Relaxed structures from a DFT study of HNMe2 adsorbed on hydroxylated monoclinic HfO2(-111), with 2.3 terminal OH and 2.3 bridging OH per nm²

They can include metastable forms and reference structures, such as a clean host or a free molecule. Learned potentials proposed many of the starting structures, and made any amorphous part.

A slab (C2H19Hf36NO78), relaxed in r2SCAN+rVV10 with the first 45 atoms held:
136
Lattice="11.8704 0 0 -4.9449 11.0328 0 0 0 32" pbc="T T F"
H 5.751 0.775 5.004
H 0.148 4.439 5
H 6.411 8.122 5.001
O 6.536 0.742 5.556
O 0.933 4.409 5.553
O 7.196 8.091 5.554
H 7.313 2.317 5.789
H 1.708 5.995 5.787
H -3.897 9.674 5.787
O 7.827 3.063 6.194
O 2.221 6.74 6.193
O -3.384 10.418 6.194
O 10.59 0.437 6.717
O 4.985 4.115 6.717
O -0.62 7.793 6.717
O 4.18 0.523 6.891
O -1.425 4.201 6.891
O 4.84 7.878 6.891
O 1.743 1.992 7.309
Hf 9.5 2.307 7.263
O 8.008 5.67 7.308
Hf 3.895 5.984 7.263
O 2.403 9.348 7.307
Hf -1.71 9.662 7.263
Hf 6.26 0.164 7.485
O 8.253 0.694 7.528
Hf 3.756 2.563 7.468
Hf 0.655 3.841 7.484
O 2.648 4.372 7.528
Hf -1.849 6.241 7.467
Hf 6.92 7.519 7.484
O -2.957 8.05 7.527
Hf 4.416 9.918 7.467
Hf 0.508 0.409 7.787
Hf 6.774 4.087 7.787
Hf 1.168 7.764 7.787
O 5.817 2.115 8.188
O 0.213 5.793 8.187
O 6.478 9.47 8.187
O -0.555 2.245 8.378
O 5.71 5.923 8.378
O 0.104 9.6 8.378
O 8.502 3.201 8.729
O 2.897 6.879 8.728
O -2.708 10.556 8.728
O 3.697 2.769 9.434
O -1.907 6.452 9.443
O 4.364 10.12 9.434
O 6.612 0.146 9.78
O 1.004 3.832 9.794
O 7.283 7.504 9.8
O 0.207 0.295 9.941
O 6.47 3.979 9.938
O 0.866 7.655 9.942
Hf 5.488 1.976 10.293
Hf -0.134 5.67 10.327
Hf 6.161 9.327 10.297
Hf -0.266 2.279 10.538
Hf 6.001 5.961 10.542
Hf 0.393 9.631 10.543
O 4.223 0.414 10.614
O -1.386 4.087 10.619
O 4.884 7.771 10.609
O 9.626 1.679 10.672
Hf 8.508 3.492 10.749
O 4.018 5.361 10.674
Hf 2.908 7.173 10.746
O -1.581 9.037 10.686
Hf -2.699 10.847 10.751
Hf 8.364 0.117 10.977
Hf 2.752 3.798 10.981
Hf -2.821 7.46 11.028
O 2.432 9.152 11.349
O 1.772 1.795 11.351
O 8.03 5.47 11.364
O 7.229 1.944 11.496
O 1.632 5.631 11.518
O -3.968 9.301 11.524
O 4.545 3.009 11.846
O 5.212 10.357 11.848
O -1.061 6.66 11.897
O -0.273 2.537 12.569
O 5.974 6.223 12.574
O 0.386 9.905 12.571
O 8.788 3.496 12.9
O 3.206 7.21 12.912
O -2.411 10.896 12.918
O 2.417 3.661 13.086
O -3.179 7.335 13.134
O 3.09 11.02 13.077
Hf 1.471 1.684 13.504
Hf 7.721 5.349 13.501
Hf 2.133 9.043 13.495
O 5.591 1.405 13.737
Hf 7.585 1.927 13.792
Hf 4.488 3.217 13.807
O -0.007 5.069 13.805
Hf 1.981 5.619 13.777
O 6.253 8.752 13.758
Hf -3.622 9.292 13.806
Hf 5.152 10.569 13.809
O 0.239 0.102 14.005
Hf -1.27 3.46 14.015
O 6.498 3.773 14.006
Hf -1.132 6.892 13.966
Hf 5.003 7.151 14.037
O 0.915 7.465 13.991
Hf -0.602 10.836 14.022
O 9.662 1.569 14.412
O 4.042 5.251 14.409
O -1.554 8.97 14.42
O 9.485 5.272 14.54
O 3.26 1.673 14.576
O 3.917 9.023 14.575
O 0.408 2.706 15.105
O 6.674 6.386 15.104
O 1.094 10.1 15.081
H 0.925 3.445 15.501
H 7.191 7.139 15.494
H 1.61 10.857 15.475
O 7.305 1.34 15.728
O 7.965 8.691 15.742
O 1.711 5.094 15.762
H 8.108 1.287 16.254
H 2.532 5.049 16.261
H 0.199 6.102 16.256
N -0.647 6.684 16.339
H -3.107 8.677 16.275
H 0.5 8.454 16.403
H -1.726 4.938 16.848
C -0.223 7.922 17.014
C -1.587 5.955 17.207
H -2.563 6.443 17.198
H -1.086 8.576 17.158
H 0.206 7.701 17.997
H -1.217 5.922 18.237

A slab (C2H19Hf36NO78), relaxed in r2SCAN+rVV10 with the first 45 atoms held:
136
Lattice="11.8704 0 0 -4.9449 11.0328 0 0 0 32" pbc="T T F"
H 5.751 0.775 5.004
H 0.148 4.439 5
H 6.411 8.122 5.001
O 6.536 0.742 5.556
O 0.933 4.409 5.553
O 7.196 8.091 5.554
H 7.313 2.317 5.789
H 1.708 5.995 5.787
H -3.897 9.674 5.787
O 7.827 3.063 6.194
O 2.221 6.74 6.193
O -3.384 10.418 6.194
O 10.59 0.437 6.717
O 4.985 4.115 6.717
O -0.62 7.793 6.717
O 4.18 0.523 6.891
O -1.425 4.201 6.891
O 4.84 7.878 6.891
O 1.743 1.992 7.309
Hf 9.5 2.307 7.263
O 8.008 5.67 7.308
Hf 3.895 5.984 7.263
O 2.403 9.348 7.307
Hf -1.71 9.662 7.263
Hf 6.26 0.164 7.485
O 8.253 0.694 7.528
Hf 3.756 2.563 7.468
Hf 0.655 3.841 7.484
O 2.648 4.372 7.528
Hf -1.849 6.241 7.467
Hf 6.92 7.519 7.484
O -2.957 8.05 7.527
Hf 4.416 9.918 7.467
Hf 0.508 0.409 7.787
Hf 6.774 4.087 7.787
Hf 1.168 7.764 7.787
O 5.817 2.115 8.188
O 0.213 5.793 8.187
O 6.478 9.47 8.187
O -0.555 2.245 8.378
O 5.71 5.923 8.378
O 0.104 9.6 8.378
O 8.502 3.201 8.729
O 2.897 6.879 8.728
O -2.708 10.556 8.728
O 3.697 2.769 9.434
O -1.907 6.452 9.443
O 4.364 10.12 9.434
O 6.612 0.146 9.78
O 1.004 3.832 9.794
O 7.283 7.505 9.8
O 0.207 0.295 9.941
O 6.47 3.98 9.938
O 0.866 7.655 9.942
Hf 5.488 1.977 10.293
Hf -0.134 5.67 10.327
Hf 6.161 9.327 10.297
Hf -0.266 2.279 10.537
Hf 6.001 5.961 10.542
Hf 0.393 9.631 10.543
O 4.223 0.414 10.614
O -1.386 4.087 10.618
O 4.884 7.771 10.609
O 9.626 1.679 10.672
Hf 8.508 3.492 10.749
O 4.018 5.361 10.674
Hf 2.908 7.173 10.746
O -1.581 9.037 10.686
Hf -2.699 10.847 10.751
Hf 8.364 0.118 10.977
Hf 2.752 3.798 10.981
Hf -2.821 7.461 11.028
O 2.433 9.152 11.349
O 1.772 1.796 11.35
O 8.03 5.471 11.364
O 7.229 1.944 11.495
O 1.632 5.631 11.518
O -3.968 9.302 11.523
O 4.545 3.009 11.846
O 5.212 10.357 11.848
O -1.061 6.66 11.897
O -0.273 2.538 12.568
O 5.974 6.223 12.574
O 0.386 9.905 12.57
O 8.788 3.496 12.9
O 3.206 7.21 12.912
O -2.411 10.896 12.918
O 2.418 3.662 13.086
O -3.179 7.335 13.135
O 3.09 11.02 13.077
Hf 1.471 1.685 13.504
Hf 7.721 5.35 13.5
Hf 2.133 9.044 13.494
O 5.592 1.406 13.737
Hf 7.585 1.928 13.792
Hf 4.488 3.218 13.807
O -0.008 5.069 13.805
Hf 1.98 5.619 13.778
O 6.253 8.753 13.759
Hf -3.622 9.293 13.806
Hf 5.152 10.569 13.809
O 0.239 0.103 14.004
Hf -1.27 3.46 14.015
O 6.498 3.774 14.006
Hf -1.132 6.893 13.966
Hf 5.003 7.151 14.037
O 0.914 7.466 13.99
Hf -0.602 10.837 14.022
O 9.662 1.569 14.412
O 4.041 5.252 14.41
O -1.554 8.97 14.419
O 9.485 5.271 14.54
O 3.26 1.673 14.576
O 3.917 9.023 14.575
O 0.408 2.706 15.105
O 6.674 6.387 15.104
O 1.095 10.1 15.081
H 0.925 3.446 15.5
H 7.191 7.14 15.494
H 1.61 10.857 15.475
O 7.306 1.342 15.729
O 7.965 8.696 15.743
O 1.709 5.095 15.763
H 8.108 1.289 16.254
H 2.529 5.05 16.263
H 0.18 6.087 16.262
N -0.654 6.687 16.341
H -3.106 8.685 16.276
H 0.537 8.426 16.401
H -1.788 4.976 16.848
C -0.205 7.92 17.009
H -1.052 8.598 17.138
C -1.614 5.986 17.21
H -2.574 6.506 17.204
H 0.209 7.696 17.998
H -1.243 5.94 18.239

A slab (C2H19Hf36NO78), relaxed in r2SCAN+rVV10 with the first 45 atoms held:
136
Lattice="11.8704 0 0 -4.9449 11.0328 0 0 0 32" pbc="T T F"
H 5.751 0.775 5.004
H 0.148 4.439 5
H 6.411 8.122 5.001
O 6.536 0.742 5.556
O 0.933 4.409 5.553
O 7.196 8.091 5.554
H 7.313 2.317 5.789
H 1.708 5.995 5.787
H -3.897 9.674 5.787
O 7.827 3.063 6.194
O 2.221 6.74 6.193
O -3.384 10.418 6.194
O 10.59 0.437 6.717
O 4.985 4.115 6.717
O -0.62 7.793 6.717
O 4.18 0.523 6.891
O -1.425 4.201 6.891
O 4.84 7.878 6.891
O 1.743 1.992 7.309
Hf 9.5 2.307 7.263
O 8.008 5.67 7.308
Hf 3.895 5.984 7.263
O 2.403 9.348 7.307
Hf -1.71 9.662 7.263
Hf 6.26 0.164 7.485
O 8.253 0.694 7.528
Hf 3.756 2.563 7.468
Hf 0.655 3.841 7.484
O 2.648 4.372 7.528
Hf -1.849 6.241 7.467
Hf 6.92 7.519 7.484
O -2.957 8.05 7.527
Hf 4.416 9.918 7.467
Hf 0.508 0.409 7.787
Hf 6.774 4.087 7.787
Hf 1.168 7.764 7.787
O 5.817 2.115 8.188
O 0.213 5.793 8.187
O 6.478 9.47 8.187
O -0.555 2.245 8.378
O 5.71 5.923 8.378
O 0.104 9.6 8.378
O 8.502 3.201 8.729
O 2.897 6.879 8.728
O -2.708 10.556 8.728
O 3.7 2.766 9.435
O -1.907 6.437 9.433
O 4.356 10.118 9.432
O 6.613 0.149 9.788
O 1.006 3.827 9.794
O 7.273 7.5 9.784
O 0.205 0.304 9.943
O 6.471 3.976 9.938
O 0.864 7.652 9.937
Hf 5.492 1.979 10.295
Hf -0.112 5.651 10.293
Hf 6.153 9.331 10.29
Hf 5.995 5.952 10.542
Hf 0.391 9.63 10.545
O 4.228 0.413 10.62
Hf -0.271 2.281 10.587
O -1.379 4.09 10.624
O 4.884 7.766 10.616
O 9.624 1.679 10.684
O 4.017 5.358 10.674
O -1.585 9.036 10.671
Hf -2.701 10.854 10.748
Hf 8.52 3.494 10.756
Hf 2.905 7.17 10.751
Hf 8.359 0.114 10.981
Hf 2.753 3.795 10.987
Hf -2.849 7.477 10.976
O 1.777 1.798 11.351
O 8.035 5.468 11.354
O 2.428 9.142 11.352
O 7.242 1.956 11.509
O 1.625 5.629 11.515
O -3.976 9.311 11.493
O 4.555 3.007 11.845
O -1.049 6.682 11.842
O 5.207 10.355 11.834
O -0.283 2.527 12.619
O 5.978 6.205 12.573
O 0.377 9.878 12.577
O 3.196 7.197 12.925
O -2.407 10.871 12.915
O 8.82 3.53 12.956
O 2.433 3.665 13.083
O -3.183 7.353 13.06
O 3.069 10.996 13.073
Hf 1.46 1.679 13.5
Hf 7.73 5.361 13.495
Hf 2.132 9.033 13.508
O 5.605 1.388 13.738
O 6.26 8.732 13.733
Hf 7.603 1.921 13.783
Hf 4.5 3.205 13.806
O -0.018 5.076 13.818
Hf 1.984 5.601 13.81
Hf -1.111 6.908 13.796
Hf -3.622 9.281 13.799
Hf 5.156 10.552 13.791
O 0.243 0.081 14.015
O 6.512 3.768 14.007
Hf 5.005 7.139 14.036
O 0.905 7.451 14.01
Hf -0.601 10.827 14.029
Hf -1.277 3.489 14.169
O 9.659 1.511 14.36
O 4.06 5.244 14.415
O -1.55 8.927 14.417
O -2.369 5.404 14.547
O 3.276 1.657 14.563
O 3.924 9.014 14.577
O 0.518 2.703 15.087
O 6.683 6.386 15.102
O 1.077 10.074 15.102
H 1.032 3.451 15.486
H 7.201 7.141 15.489
H 1.584 10.829 15.492
O 7.327 1.391 15.746
O 7.967 8.681 15.732
O 1.748 5.025 15.764
H 8.133 1.204 16.232
H 2.583 4.983 16.238
H -3.097 8.645 16.253
H 9.022 3.487 16.499
N 10.042 3.465 16.503
H 10.207 1.371 16.664
H -1.883 5.541 16.838
H -0.291 4.787 17.079
C 10.454 2.256 17.245
C -1.366 4.67 17.231
H -0.337 2.277 17.369
H 9.972 2.222 18.227
H -1.572 4.576 18.301
